Relaxed structures: Pnnm PtO2(010) on Pnma GdScO3(100)

3 cells of PtO2(010) on 1 of GdScO3(100), with [101] along [001]; the film is strained by +2.1% and −0.9% in the plane and −0.2% along its normal. The learned potential PET-MAD placed the film on the substrate, for up to three pairs of terminations. DFT then relaxed up to 6 Å on each side of the interface, with the rest of the substrate held and the rest of the film rigid, and the same atoms of each slab alone.

The interface (14 Gd, 102 O, 30 Pt and 14 Sc atoms), relaxed in r2SCAN+rVV10:
160
Lattice="5.4513 0 0 0 7.9097 0 0 0 56" pbc="T T F"
O 3.458 0.139 7.107
O 3.458 3.818 7.106
O 0.577 1.98 7.552
Gd 2.818 5.934 7.786
Sc 5.276 0.117 7.959
Sc 5.275 3.841 7.958
Gd 2.663 1.981 8.1
O 4.933 5.934 8.124
O 1.576 4.501 9.049
O 1.577 7.364 9.049
O 4.427 0.512 9.703
O 4.426 3.441 9.701
O 2.001 1.978 10.375
Gd 0.15 5.933 10.376
Sc 2.69 0.018 10.727
Sc 2.69 3.937 10.728
O 3.405 5.933 10.97
Gd 5.339 1.978 11.118
O 1.065 4.496 11.88
O 1.067 7.369 11.881
O 3.767 0.512 12.472
O 3.767 3.443 12.472
Gd 2.626 5.932 13.227
O 0.68 1.977 13.286
Sc 0 0 13.585
Sc 0 3.955 13.585
Gd 2.825 1.977 13.943
O 4.771 5.932 13.884
O 1.685 4.467 14.698
O 1.685 7.398 14.698
O 4.41 0.512 15.342
O 4.41 3.443 15.342
Gd 0.1 5.932 16.097
O 2.046 1.977 16.156
Sc 2.726 0 16.455
Sc 2.726 3.955 16.455
Gd 5.352 1.977 16.813
O 3.406 5.932 16.755
O 1.041 4.467 17.569
O 1.041 7.398 17.569
O 3.767 0.512 18.212
O 3.767 3.443 18.212
O 0.68 1.977 19.026
Gd 2.626 5.932 18.967
Sc 0 0 19.325
Sc 0 3.955 19.325
O 4.771 5.932 19.625
Gd 2.825 1.977 19.683
O 1.685 4.467 20.439
O 1.685 7.398 20.439
O 4.415 0.463 21.045
O 4.386 3.443 21.036
O 2.102 1.98 21.923
Gd 0.139 6.005 21.853
Sc 2.743 3.987 22.136
Sc 2.761 7.892 22.244
Gd 5.359 1.967 22.457
O 3.458 5.946 22.494
O 1.065 4.511 23.284
O 1.194 7.313 23.529
O 3.908 0.579 23.785
O 3.714 3.695 23.954
O 0.532 2.028 24.547
Gd 2.618 5.709 24.704
Sc 0.032 3.965 25.016
Sc 5.329 0.113 25.233
Gd 2.726 2.068 25.224
O 5.062 5.961 25.658
O 1.737 3.859 26.141
O 3.891 0.698 26.456
O 1.187 0.944 26.68
O 4.477 3.466 26.743
O 2.663 6.237 26.841
Pt 4.305 5.335 27.597
Pt 0.738 2.75 27.654
Pt 2.597 0.053 27.777
O 2.23 1.847 28.693
O 0.335 4.428 28.652
O 4.014 6.989 28.756
O 4.941 1.778 28.871
O 3.098 4.436 28.887
O 1.22 7.047 28.868
Pt 5.284 0.084 29.922
Pt 3.491 2.749 29.914
Pt 1.629 5.364 29.899
O 3.849 1.053 30.96
O 2.045 3.682 30.957
O 0.211 6.309 30.969
O 1.128 1.051 31.091
O 4.781 3.693 31.097
O 2.919 6.309 31.105
Pt 2.555 0.101 32.146
Pt 0.748 2.737 32.146
Pt 4.371 5.369 32.149
O 2.187 1.795 33.178
O 0.37 4.432 33.178
O 4.004 7.068 33.178
O 4.91 1.794 33.356
O 3.093 4.431 33.356
O 1.276 7.067 33.356
Pt 5.278 0.089 34.396
Pt 3.461 2.725 34.396
Pt 1.643 5.362 34.396
O 3.823 1.016 35.432
O 2.006 3.652 35.432
O 0.189 6.289 35.432
O 1.099 1.017 35.614
O 4.733 3.654 35.614
O 2.916 6.29 35.614
Pt 2.551 0.087 36.653
Pt 0.734 2.723 36.653
Pt 4.368 5.36 36.653
O 2.187 1.795 37.692
O 0.37 4.432 37.692
O 4.004 7.068 37.692
O 4.91 1.794 37.87
O 3.093 4.431 37.87
O 1.276 7.067 37.87
Pt 5.278 0.089 38.911
Pt 3.461 2.725 38.911
Pt 1.643 5.362 38.911
O 3.823 1.016 39.946
O 2.006 3.652 39.946
O 0.189 6.289 39.946
O 1.099 1.017 40.128
O 4.733 3.654 40.128
O 2.916 6.29 40.128
Pt 2.551 0.087 41.168
Pt 0.734 2.723 41.168
Pt 4.368 5.36 41.168
O 2.187 1.795 42.207
O 0.37 4.432 42.207
O 4.004 7.068 42.207
O 4.91 1.794 42.385
O 3.093 4.431 42.385
O 1.276 7.067 42.385
Pt 5.278 0.089 43.425
Pt 3.461 2.725 43.425
Pt 1.643 5.362 43.425
O 3.829 1.027 44.466
O 2.012 3.663 44.466
O 0.195 6.3 44.466
O 1.119 1.04 44.595
O 4.753 3.676 44.595
O 2.936 6.313 44.595
Pt 2.539 0.087 45.659
Pt 0.722 2.723 45.659
Pt 4.356 5.36 45.659
O 2.112 1.745 46.801
O 4.872 1.781 46.791
O 0.295 4.382 46.801
O 3.055 4.418 46.791
O 3.929 7.018 46.801
O 1.238 7.054 46.791
Pt 5.295 0.123 47.861
Pt 3.478 2.76 47.861
Pt 1.66 5.396 47.861
O 4.014 1.18 48.932
O 2.197 3.817 48.932
O 0.38 6.453 48.932

The strained slab of Pnnm PtO2(010) alone (60 O and 30 Pt atoms), relaxed in r2SCAN+rVV10:
90
Lattice="5.4513 0 0 0 7.9097 0 0 0 35.84" pbc="T T F"
O 1.338 1.275 6.719
O 4.972 3.912 6.719
O 3.155 6.548 6.719
Pt 2.549 0.197 7.81
Pt 0.732 2.834 7.81
Pt 4.366 5.471 7.81
O 2.13 1.845 8.887
O 4.864 1.79 8.94
O 3.046 4.427 8.94
O 0.313 4.481 8.887
O 1.23 7.064 8.94
O 3.947 7.118 8.887
Pt 5.267 0.12 10.044
Pt 3.45 2.757 10.044
Pt 1.633 5.394 10.044
O 3.85 1.073 11.098
O 2.034 3.71 11.098
O 0.217 6.346 11.098
O 1.123 1.065 11.235
O 4.757 3.702 11.235
O 2.94 6.338 11.235
Pt 2.563 0.123 12.279
Pt 0.746 2.76 12.279
Pt 4.38 5.396 12.279
O 2.191 1.82 13.31
O 0.374 4.456 13.31
O 4.008 7.093 13.31
O 4.914 1.819 13.488
O 3.097 4.455 13.488
O 1.28 7.092 13.488
Pt 5.282 0.113 14.529
Pt 3.465 2.75 14.529
Pt 1.648 5.386 14.529
O 3.827 1.041 15.564
O 2.01 3.677 15.564
O 0.193 6.314 15.564
O 1.103 1.042 15.746
O 4.737 3.678 15.746
O 2.92 6.315 15.746
Pt 2.555 0.111 16.786
Pt 0.738 2.748 16.786
Pt 4.372 5.384 16.786
O 2.191 1.82 17.825
O 0.374 4.456 17.825
O 4.008 7.093 17.825
O 4.914 1.819 18.003
O 3.097 4.455 18.003
O 1.28 7.092 18.003
Pt 5.282 0.113 19.043
Pt 3.465 2.75 19.043
Pt 1.648 5.386 19.043
O 3.827 1.041 20.079
O 2.01 3.677 20.079
O 0.193 6.314 20.079
O 1.103 1.042 20.261
O 4.737 3.678 20.261
O 2.92 6.315 20.261
Pt 2.555 0.111 21.3
Pt 0.738 2.748 21.3
Pt 4.372 5.384 21.3
O 2.191 1.82 22.339
O 0.374 4.456 22.339
O 4.008 7.093 22.339
O 4.914 1.819 22.517
O 3.097 4.455 22.517
O 1.28 7.092 22.517
Pt 5.282 0.113 23.558
Pt 3.465 2.75 23.558
Pt 1.648 5.386 23.558
O 3.834 1.051 24.599
O 2.016 3.688 24.599
O 0.199 6.324 24.599
O 1.123 1.064 24.728
O 4.757 3.701 24.728
O 2.94 6.337 24.728
Pt 2.544 0.112 25.791
Pt 0.727 2.748 25.791
Pt 4.361 5.385 25.791
O 2.116 1.77 26.933
O 4.877 1.806 26.924
O 0.299 4.406 26.933
O 3.059 4.442 26.924
O 3.934 7.043 26.933
O 1.242 7.079 26.924
Pt 5.299 0.148 27.993
Pt 3.482 2.785 27.993
Pt 1.665 5.421 27.993
O 4.019 1.205 29.064
O 2.201 3.841 29.064
O 0.384 6.478 29.064
